Relaxed structures from a DFT study of B on Si's site in TiSi2 (Fddd)

They can include metastable forms and reference structures, such as a clean host or a free molecule. Learned potentials proposed many of the starting structures, and made any amorphous part.

A periodic cell (BSi63Ti32), relaxed in PBEsol:
96
Lattice="0 8.1787 -8.4994 0 -8.1787 -8.4994 -9.5211 8.1787 0" pbc="T T T"
Si -1.189 -0.699 -14.876
Ti -1.19 2.091 -14.876
Si -3.53 3.417 -14.903
Si -5.954 4.798 -14.876
Ti -8.334 6.134 -14.875
Si -8.334 8.896 -14.876
Si -2.374 1.346 -12.758
Si -4.746 2.758 -12.764
Ti -2.357 4.109 -12.812
Si -4.763 5.421 -12.752
Si -7.142 6.842 -12.751
Ti -9.519 8.178 -12.75
Si -7.143 9.518 -12.752
Si -0.001 -2.755 -12.74
Si -2.374 -1.334 -12.745
Ti -4.756 -0.001 -12.75
Ti -7.143 4.086 -12.747
Si -9.517 10.927 -12.738
Si -8.355 12.991 -10.66
Si -1.179 -4.801 -10.611
Ti -1.195 -2.053 -10.603
Si -3.566 -0.717 -10.618
Si -5.95 0.704 -10.626
Si -1.194 0.703 -10.625
Ti -8.329 2.038 -10.624
Ti -3.571 2.038 -10.628
Si -5.95 3.369 -10.626
Si -1.2 3.378 -10.641
Si -8.337 4.788 -10.607
Si -3.563 4.788 -10.645
Ti -5.95 6.127 -10.626
Ti -1.183 6.125 -10.65
Si -8.331 7.464 -10.627
Si -3.569 7.464 -10.626
Si -5.95 8.886 -10.626
Ti -8.332 10.221 -10.624
Si -0.006 -6.833 -8.494
Si -2.383 -5.431 -8.513
Si -4.75 -1.35 -8.493
Ti -7.144 -0.001 -8.502
Ti -2.375 -0.012 -8.492
Si -4.76 1.331 -8.499
Si -0.003 1.33 -8.502
Si -2.377 2.75 -8.504
Si -7.155 2.758 -8.487
Ti -4.757 4.086 -8.505
Ti -0.001 4.088 -8.508
Si -7.137 5.421 -8.5
Si -2.378 5.423 -8.512
Si -4.758 6.842 -8.502
Si -0.005 6.844 -8.508
Si -9.511 6.854 -8.502
Ti -7.137 8.178 -8.501
Ti -2.381 8.177 -8.503
Si -4.757 9.517 -8.501
Si -7.142 10.933 -8.502
Si -7.151 13.596 -8.512
Ti -0.023 -4.07 -8.439
Si -2.286 -2.794 -8.362
B -1.186 -3.39 -6.374
Ti -3.567 -2.055 -6.359
Si -1.189 -0.829 -6.376
Si -5.954 -0.709 -6.378
Si -3.562 0.7 -6.374
Ti -5.95 2.046 -6.374
Ti -1.189 2.035 -6.376
Si -3.567 3.375 -6.376
Si -5.946 4.798 -6.376
Si -1.189 4.799 -6.376
Ti -8.333 6.123 -6.393
Ti -3.566 6.133 -6.377
Si -5.946 7.469 -6.375
Si -8.338 8.878 -6.379
Si -3.566 8.895 -6.376
Ti -5.949 10.225 -6.379
Si -8.333 11.554 -6.377
Si -8.37 3.416 -6.349
Si -0.093 -2.795 -4.391
Si -2.389 -1.325 -4.251
Ti -4.763 -0.001 -4.252
Ti -0.003 -0.012 -4.261
Si -2.376 1.33 -4.251
Si -4.758 2.754 -4.25
Ti -7.139 4.089 -4.254
Si -7.15 6.829 -4.26
Si -7.14 9.51 -4.254
Si -0.001 2.75 -4.249
Ti -2.378 4.088 -4.244
Si -4.748 5.417 -4.241
Si -1.185 0.703 -2.128
Ti -3.568 2.043 -2.129
Si -5.95 3.385 -2.127
Si -3.544 4.812 -2.093
Ti -5.95 6.132 -2.127
Si -8.334 7.462 -2.135
Ti -4.76 4.089 0.001
